Relaxed surfaces of MgGeO3 (Cmcm)

Miller indices refer to the conventional cell with roughly a = 2.8 Å, b = 9.3 Å, c = 6.9 Å. A slab's termination, or an adsorbate's site, needn't be the most stable one. Unless it was free, the lattice is the bulk crystal's, which may come from another functional.

A (001) slab (8 Ge, 8 Mg and 24 O atoms), relaxed in r2SCAN with the first 14 atoms held:
40
Lattice="2.8095 0 0 0 9.3411 0 0 0 26.8639" pbc="T T F"
Ge 0 0 11.04
Ge 1.405 4.671 11.04
O 0 3.448 11.455
O 1.405 8.118 11.455
O 0 0.776 12.773
Mg 1.405 2.242 12.773
O 1.405 5.447 12.773
Mg 0 6.913 12.773
O 0 3.448 14.091
O 1.405 8.118 14.091
Ge 0 0 14.506
Ge 1.405 4.671 14.506
O 1.405 1.223 14.921
O 0 5.893 14.921
O 2.314 4.124 6.764
O 1.9 8.794 6.764
Ge 0.49 0.054 7.609
Ge 0.914 4.724 7.609
O 0.869 1.667 8.018
O 0.535 6.338 8.018
Mg 2.377 2.391 9.245
Mg 1.837 7.062 9.245
O 1.18 3.941 9.251
O 0.224 8.612 9.251
O 1.452 1.193 10.636
O 2.762 5.863 10.636
Mg 0 2.441 16.179
Mg 1.405 7.111 16.179
O 1.405 3.909 16.273
O 0 8.579 16.273
O 1.405 1.281 17.447
O 0 5.951 17.447
Ge 0 0.09 18.031
Ge 1.405 4.76 18.031
O 0 3.528 18.504
O 1.405 8.199 18.504
Mg 1.405 2.187 19.301
Mg 0 6.858 19.301
O 0 0.922 19.637
O 1.405 5.593 19.637

A (011) slab (8 Ge, 8 Mg and 24 O atoms), relaxed in r2SCAN with the first 16 atoms held:
40
Lattice="2.8095 0 0 0 11.6315 0 0 0 24.7931" pbc="T T F"
O 0 7.958 10.61
Mg 1.405 6.205 10.949
Ge 0 3.372 11.005
Ge 1.405 9.188 11.005
Mg 1.405 0.539 11.061
O 0 10.417 11.4
O 0 1.716 11.934
O 1.405 4.107 12.067
O 0 6.388 12.726
O 1.405 8.779 12.859
O 1.405 0.078 13.393
Mg 0 9.956 13.733
Ge 0 1.307 13.788
Mg 0 4.29 13.844
Ge 1.405 7.123 13.788
O 1.405 2.536 14.183
O 1.186 1.232 7.28
O 2.668 10.376 7.265
O 1.954 4.457 7.596
O 1.12 6.992 8.041
Ge 1.257 11.251 8.082
Mg 2.576 2.076 8.194
Ge 0.528 5.386 8.2
Mg 2.681 8.562 8.329
O 1.305 9.592 9.23
O 2.64 0.388 9.357
O 1.395 2.837 9.887
O 0.072 5.178 9.969
O 1.332 5.317 14.824
O 0.01 7.658 14.906
O 1.575 10.107 15.436
O 0.1 0.903 15.563
Mg 1.533 1.932 16.465
Ge 0.876 5.109 16.593
Mg 1.638 8.418 16.599
Ge 0.148 10.875 16.711
O 0.285 3.503 16.753
O 2.26 6.038 17.197
O 1.546 0.119 17.528
O 0.219 9.263 17.513

A (130) slab (10 Ge, 10 Mg and 30 O atoms), relaxed in r2SCAN:
50
Lattice="6.2907 0 0 0 6.9308 0 0 0 23.7038" pbc="T T F"
O 0.032 1.733 6.95
Mg 4.173 1.733 7.292
O 2.449 0.367 7.445
O 2.449 3.099 7.445
Ge 0.673 0.109 7.692
Ge 0.673 3.356 7.692
O 5.068 3.791 7.833
O 1.176 5.198 7.823
Mg 3.333 5.198 7.754
O 5.068 6.606 7.833
O 4.45 1.733 9.263
Mg 2.42 1.733 9.352
O 0.602 0.405 9.513
O 0.602 3.06 9.513
Ge 5.014 3.476 9.728
Ge 5.014 6.92 9.728
O 3.176 3.883 9.996
Mg 1.443 5.198 10.027
O 3.176 6.513 9.996
O 5.665 5.198 10.178
O 2.562 1.733 11.356
Mg 0.506 1.733 11.489
O 5.029 0.397 11.591
O 5.029 3.069 11.591
Ge 3.171 0 11.852
Ge 3.171 3.465 11.852
O 1.313 3.862 12.113
O 1.313 6.534 12.113
Mg 5.837 5.198 12.215
O 3.78 5.198 12.348
O 0.677 1.733 13.526
O 3.166 0.418 13.707
Mg 4.9 1.733 13.677
O 3.166 3.048 13.707
Ge 1.328 0.011 13.975
Ge 1.328 3.455 13.975
O 5.74 3.871 14.191
O 5.74 6.525 14.191
O 1.892 5.198 14.441
Mg 3.923 5.198 14.352
O 1.274 0.325 15.87
Mg 3.009 1.733 15.95
O 5.167 1.733 15.88
O 1.274 3.14 15.87
Ge 5.669 3.575 16.012
Ge 5.669 6.821 16.012
O 3.894 3.832 16.259
O 3.894 6.564 16.259
Mg 2.169 5.198 16.412
O 0.019 5.198 16.754

A (131) slab (12 Ge, 12 Mg and 36 O atoms), relaxed in r2SCAN with the first 22 atoms held:
60
Lattice="6.2907 0 0 1.8821 7.2379 0 0 0 25.734" pbc="T T F"
O 5.086 1.848 10.584
O 1.221 3.024 11.248
Mg 3.25 3.042 11.19
Ge 6.935 4.833 11.249
O 2.494 5.295 11.155
O 5.086 4.371 11.344
Mg 4.33 6.625 11.309
O 6.359 6.642 11.251
O 0.611 0.581 11.914
Ge 5.053 0.914 12.248
O 3.204 1.247 12.582
Mg 1.368 2.441 13.187
O 5.63 2.423 13.245
Ge 5.053 4.232 13.247
O 6.902 4.694 13.152
O 4.477 6.041 13.248
O 3.204 3.77 13.341
Mg 2.448 6.024 13.307
O 6.902 7.218 13.912
Ge 3.171 0.313 14.245
O 1.322 0.646 14.579
O 5.02 4.093 15.15
O 5.067 4.444 6.946
O 1.971 0.541 7.04
Mg 6.168 0.537 7.306
Mg 7.028 4.7 7.272
Ge 4.55 6.105 7.328
O 6.335 6.585 7.262
O 2.568 5.572 7.376
O 4.282 1.742 7.976
O 0.837 2.614 7.953
Ge 2.539 1.986 8.201
Mg 5.025 3.436 8.669
O 0.11 0.107 9.24
O 3.106 3.619 9.188
Ge 2.576 5.403 9.24
O 4.383 5.948 9.19
Mg 6.274 7.207 9.289
O 7.013 4.987 9.369
O 2.389 1.227 9.895
Ge 0.618 1.492 10.342
Mg 5.72 1.74 15.169
Ge 3.17 3.618 15.224
O 3.717 1.807 15.258
O 1.302 3.205 15.283
O 2.607 5.407 15.273
Mg 6.826 5.395 15.322
O 5.052 6.626 15.947
Ge 3.252 6.958 16.271
O 7.674 7.223 16.434
Ge 1.205 2.911 17.093
O 3.069 3.419 17.146
O 5.733 2.569 17.241
O 1.836 1.238 17.325
Mg 3.924 1.265 17.36
Mg 4.816 4.429 17.358
O 6.879 4.756 17.484
O 3.118 6.018 17.92
Ge 7.643 6.318 18.026
O 6.488 7.236 18.85
